Relaxed crystal structures

P (Cmce), relaxed in r2SCAN+rVV10:
{"group": "Cmce", "cell": {"a": 3.302, "b": 10.695, "c": 4.467}, "sites": [["P", "8f", 0, 0.0991, 0.0851]]}
